Relaxed surfaces of ReTi2ScMo2Cu12Se12S4Te8Cs6 (Pm)

Miller indices refer to the conventional cell with roughly a = 17.2 Å, b = 7.9 Å, c = 10.6 Å, beta = 105.6°. A slab's termination, or an adsorbate's site, needn't be the most stable one. Unless it was free, the lattice is the bulk crystal's, which may come from another functional.

A (001) slab (6 Cs, 12 Cu, 2 Mo, 1 Re, 4 S, 1 Sc, 12 Se, 8 Te and 2 Ti atoms), relaxed in r2SCAN with the first 12 atoms held:
48
Lattice="7.9284 0 0 0 17.2042 0 0 0 24.6495" pbc="T T F"
S 0 9.833 11.852
Cu 1.905 8.477 11.996
Cu 6.023 8.477 11.996
Te 3.964 10.033 12.008
Cu 1.992 14.19 12.013
Cu 5.936 14.19 12.013
Se 0 15.618 12.084
Te 3.964 15.803 12.063
Se 0 4.24 12.208
Cu 1.942 2.779 12.344
Cu 5.986 2.779 12.344
Se 3.964 4.212 12.333
S 0 9.935 8.205
Se 0 15.897 8.208
Cs 3.964 15.349 8.288
Se 0 4.169 8.401
Cs 3.964 9.862 8.371
Cs 3.964 4.676 8.955
Ti 0 8.54 9.931
Cu 0 11.345 10.015
Se 1.932 12.866 9.99
Se 5.997 12.866 9.99
Ti 0 14.308 9.989
S 1.835 7.157 10.085
S 6.094 7.157 10.085
Cu 0 0.027 10.223
Cu 0 5.701 10.249
Se 1.902 1.498 10.331
Se 6.027 1.498 10.331
Re 0 2.849 10.284
Te 1.872 7.043 14.116
Te 6.056 7.043 14.116
Mo 3.964 8.51 14.103
Te 1.867 12.818 14.147
Te 6.062 12.818 14.147
Cu 3.964 11.371 14.185
Mo 3.964 14.292 14.168
Cu 3.964 17.166 14.207
Se 1.92 1.333 14.282
Se 6.009 1.333 14.282
Cu 3.964 5.653 14.368
Sc 3.964 2.831 14.558
Cs 0 9.905 15.683
Cs 0 15.97 15.656
Cs 0 3.928 16.063
Te 3.964 9.886 16.264
Te 3.964 15.683 16.286
Se 3.964 4.482 16.446

A (001) slab (6 Cs, 12 Cu, 2 Mo, 1 Re, 4 S, 1 Sc, 12 Se, 8 Te and 2 Ti atoms), relaxed in r2SCAN with the first 24 atoms held:
48
Lattice="7.9284 0 0 0 17.2042 0 0 0 26.815" pbc="T T F"
Ti 0 8.539 12.112
Se 1.935 12.882 12.141
Se 5.994 12.882 12.141
S 1.825 7.154 12.238
S 6.103 7.154 12.238
Cu 0 11.356 12.189
Ti 0 14.301 12.18
Cu 0 0.027 12.417
Cu 0 5.693 12.404
Se 1.898 1.496 12.503
Se 6.03 1.496 12.503
Re 0 2.846 12.456
S 0 9.833 14.018
Cu 1.905 8.477 14.161
Cu 6.023 8.477 14.161
Te 3.964 10.033 14.174
Cu 1.992 14.19 14.178
Cu 5.936 14.19 14.178
Se 0 15.618 14.25
Te 3.964 15.803 14.228
Se 0 4.24 14.374
Cu 1.942 2.779 14.509
Cu 5.986 2.779 14.509
Se 3.964 4.212 14.499
Cs 0 7.08 8.82
S 0 9.943 10.329
Se 0 15.889 10.389
Se 0 4.125 10.506
Cs 3.964 15.471 10.561
Cs 3.964 10.186 10.667
Cs 3.964 4.556 11.227
Te 1.849 7.108 16.332
Te 6.08 7.108 16.332
Mo 3.964 8.535 16.284
Cu 3.964 11.387 16.341
Te 1.86 12.798 16.319
Te 6.068 12.798 16.319
Mo 3.964 14.266 16.324
Cu 3.964 17.17 16.375
Se 1.919 1.344 16.452
Se 6.01 1.344 16.452
Cu 3.964 5.703 16.519
Sc 3.964 2.846 16.723
Cs 0 15.939 17.868
Cs 0 4.04 18.288
Te 3.964 9.901 18.399
Te 3.964 15.665 18.438
Se 3.964 4.515 18.585
